Relaxed surfaces of Sm3TaO7 (Cmcm)

Miller indices refer to the conventional cell with roughly a = 7.6 Å, b = 10.7 Å, c = 7.6 Å. A slab's termination, or an adsorbate's site, needn't be the most stable one. Unless it was free, the lattice is the bulk crystal's, which may come from another functional.

A (011) slab (56 O, 24 Sm and 8 Ta atoms), relaxed in r2SCAN with the first 38 atoms held:
88
Lattice="7.5495 0 0 0 13.1407 0 0 0 27.1159" pbc="T T F"
O 3.775 4.285 11.297
O 0 10.908 11.26
O 1.458 7.779 11.433
O 6.091 7.779 11.433
Sm 2.019 10.013 11.895
Sm 5.53 10.013 11.895
Sm 0 0 12.007
Ta 3.775 0 12.007
Ta 0 6.57 12.007
Sm 3.775 6.57 12.007
Sm 2.019 3.127 12.119
Sm 5.53 3.127 12.119
O 1.458 5.362 12.581
O 6.091 5.362 12.581
O 3.775 8.855 12.717
O 0 2.233 12.754
O 2.316 12.201 12.959
O 5.233 12.201 12.959
O 3.775 1.63 13.182
O 0 7.143 13.933
O 1.458 9.713 14.157
O 6.091 9.713 14.157
O 3.775 6.54 14.361
O 0 13.058 14.399
O 2.316 3.411 14.535
O 5.233 3.411 14.535
Sm 1.755 5.646 14.997
Sm 5.794 5.646 14.997
Sm 0 2.203 15.109
Ta 3.775 2.203 15.109
Ta 0 8.773 15.109
Sm 3.775 8.773 15.109
Sm 1.755 11.9 15.221
Sm 5.794 11.9 15.221
O 2.316 0.994 15.683
O 5.233 0.994 15.683
O 0 4.488 15.819
O 3.775 11.006 15.856
O 0 2.57 7.795
O 1.559 5.263 8.096
O 5.99 5.263 8.096
O 0 8.691 8.334
O 2.317 12.083 8.319
O 5.232 12.083 8.319
O 3.775 2.221 8.352
Ta 0 4.248 8.74
Sm 1.774 1.296 8.815
Sm 5.775 1.296 8.815
Sm 3.775 4.366 9.028
Sm 0 10.922 8.953
Ta 3.775 11.056 9.022
Sm 1.681 7.419 9.113
Sm 5.868 7.419 9.113
O 2.376 9.69 9.44
O 5.174 9.69 9.44
O 0 0.054 9.625
O 3.775 6.681 9.682
O 1.418 3.37 9.92
O 6.132 3.37 9.92
O 0 6.001 10.113
O 3.775 11.48 10.871
O 2.32 0.897 11.047
O 5.23 0.897 11.047
O 1.455 7.876 16.069
O 6.095 7.876 16.069
O 0 10.434 16.245
O 3.775 2.772 17.003
O 2.357 5.403 17.196
O 5.192 5.403 17.196
O 0 2.092 17.434
O 3.775 8.719 17.491
O 1.399 12.224 17.676
O 6.15 12.224 17.676
Sm 2.093 1.354 18.003
Sm 5.456 1.354 18.003
Sm 0 4.407 18.088
Ta 0 10.858 18.094
Sm 3.775 10.992 18.163
Sm 2.001 7.477 18.301
Sm 5.549 7.477 18.301
Ta 3.775 4.525 18.375
O 3.775 0.082 18.782
O 0 6.552 18.764
O 1.458 9.831 18.797
O 6.092 9.831 18.797
O 2.215 3.51 19.02
O 5.334 3.51 19.02
O 3.775 6.203 19.321

A (110) slab (28 O, 12 Sm and 4 Ta atoms), relaxed in r2SCAN with the first 17 atoms held:
44
Lattice="6.5533 0 0 0 7.6086 0 0 0 27.8025" pbc="T T F"
Sm 1.337 5.706 11.947
Ta 4.379 0 11.95
Sm 0.868 1.902 11.954
Ta 4.379 3.804 11.95
O 3.849 5.706 12.324
O 6.296 4.036 12.384
O 6.296 7.377 12.384
O 4.142 0.232 13.901
O 4.142 3.573 13.901
O 1.134 1.902 14.237
O 1.187 5.706 14.2
Sm 3.359 5.706 14.817
Sm 0 0 15.036
Sm 0 3.804 15.036
Sm 3.195 1.902 15.255
O 5.419 5.706 15.835
O 5.367 1.902 15.872
O 6.507 0.04 7.912
O 3.255 5.732 8.047
O 3.293 1.862 8.223
Sm 5.441 5.806 8.598
Sm 2.049 7.591 8.799
Sm 5.346 1.623 9.037
Sm 2.457 3.8 9.11
O 0.867 2.141 9.686
O 0.948 5.559 9.702
O 4.647 4 9.977
O 4.688 7.287 10.046
O 2.462 0.237 11.447
O 2.478 3.564 11.537
O 4.871 1.883 11.581
O 2.391 3.971 16.134
O 2.318 7.342 16.076
O 0.113 3.801 17.318
O 2.789 1.817 17.637
O 0.284 0.249 17.872
Ta 2.24 7.534 17.912
Sm 5.451 2.111 18.143
Ta 2.109 3.756 18.129
Sm 5.682 5.702 18.095
O 1.652 5.704 18.462
O 4.011 4.042 18.588
O 4.002 7.268 18.553
O 1.092 2.878 19.387

A (121) slab (84 O, 36 Sm and 12 Ta atoms), relaxed in r2SCAN with the first 44 atoms held:
132
Lattice="10.7185 0 0 -0.0836 15.1547 0 0 0 25.9087" pbc="T T F"
O 6.668 6.171 11.519
O 9.21 5.368 11.661
O 6.509 9.125 11.692
Sm 10.563 11.437 11.804
O 6.222 1.779 11.923
Sm 5.431 3.992 11.937
O 9.326 9.551 11.928
O 8.839 13.176 11.892
Sm 0 0 12.007
Ta 5.359 0 12.007
O 9.368 1.929 11.973
Sm -0.042 7.577 12.007
Ta 5.317 7.577 12.007
O 1.267 13.226 12.041
O 1.796 1.979 12.122
O 1.308 5.603 12.087
Sm 5.204 11.163 12.078
O 4.413 13.376 12.092
Sm 0.072 3.718 12.21
O 4.126 6.029 12.322
O 1.425 9.787 12.353
O 3.967 8.983 12.496
O 4.009 0.489 13.413
O 3.85 3.443 13.586
O 6.467 14.84 13.555
Sm 7.904 5.754 13.698
O 6.668 3.869 13.822
O 6.18 7.494 13.786
O 3.48 11.251 13.817
Sm 2.689 13.464 13.831
Ta 2.659 1.895 13.902
Sm 8.018 1.895 13.902
O 9.326 7.544 13.936
Ta 2.617 9.472 13.902
Sm 7.976 9.472 13.902
O 6.626 11.401 13.867
Sm 2.545 5.481 13.972
O 1.754 7.693 13.986
O 9.772 11.451 14.017
O 9.285 15.076 13.981
Sm 8.048 13.191 14.105
O 1.467 0.347 14.217
O 9.485 4.105 14.248
O 1.308 3.301 14.39
O 0.653 5.199 7.31
O 0.017 12.964 7.43
O 1.219 2.16 7.767
O 10.372 9.606 7.826
Sm 10.662 0.203 8.141
O 4.052 1.831 8.06
Sm 5.132 7.682 8.094
O 3.742 9.515 8.138
O 4.085 5.654 8.225
O 6.712 1.76 8.3
Ta 0.183 3.672 8.311
Sm 10.52 7.134 8.286
O 6.574 9.489 8.321
O 4.001 13.287 8.307
O 7.091 13.297 8.325
Sm 5.339 0.028 8.405
Sm 5.303 3.644 8.367
Ta 10.633 11.382 8.366
Sm 5.206 11.333 8.465
O 9.559 2.279 8.596
O 6.958 6.396 8.683
O 9.419 5.004 8.893
O 9.24 11.638 9.606
Sm 2.601 1.916 9.741
O 1.245 11.345 9.659
O 1.294 7.504 9.839
O 9.14 14.788 9.764
O 1.21 15.112 9.81
O 1.123 3.862 9.915
Ta 8.025 5.649 10.033
O 9.095 7.476 9.995
Sm 7.987 9.529 10.01
Ta 7.856 13.272 10.033
Sm 7.932 1.729 10.098
O 7.036 3.943 10.105
Sm 2.719 9.381 10.092
O 4.013 3.689 10.228
Sm 2.852 5.701 10.177
O 4.388 7.669 10.23
Sm 2.805 13.341 10.2
O 3.905 11.265 10.297
O 6.733 11.702 10.442
O 4.135 0.275 10.456
O 6.589 14.651 10.58
O 1.304 9.976 15.329
O 3.841 9.198 15.452
O 1.16 12.925 15.467
O 3.988 13.362 15.612
O 3.589 1.803 15.679
Sm 5.124 3.772 15.731
O 3.963 5.784 15.68
Sm 5.087 11.286 15.709
Sm 5.257 0.091 15.817
O 0.94 5.53 15.804
Sm 0.044 7.744 15.81
O 9.6 1.996 15.914
Ta 10.67 3.824 15.875
Ta 0.037 11.355 15.876
Sm 10.624 15.098 15.898
O 6.853 5.611 15.994
O 6.682 1.969 16.07
O 6.683 9.516 16.099
O 9.471 9.84 16.144
Sm 5.375 7.556 16.168
O 9.371 12.989 16.303
O 6.647 13.282 16.25
O 9.275 4.468 17.015
O 1.018 3.076 17.226
O 9.136 7.193 17.313
Sm 2.687 13.294 17.444
Sm 2.673 5.828 17.541
Sm 2.637 9.444 17.503
Ta 7.978 13.245 17.543
Sm 8.175 2.339 17.623
Ta 7.793 5.8 17.598
O 1.264 7.713 17.608
O 0.801 11.33 17.583
O 3.891 11.34 17.601
O 1.318 15.138 17.587
O 3.891 3.819 17.683
Sm 2.844 1.79 17.814
O 3.924 7.642 17.849
Sm 8.032 9.269 17.768
O 4.15 15.112 17.77
O 6.757 7.313 18.142
O 8.239 15.021 18.083
O 7.875 11.664 18.479
O 7.323 4.273 18.599
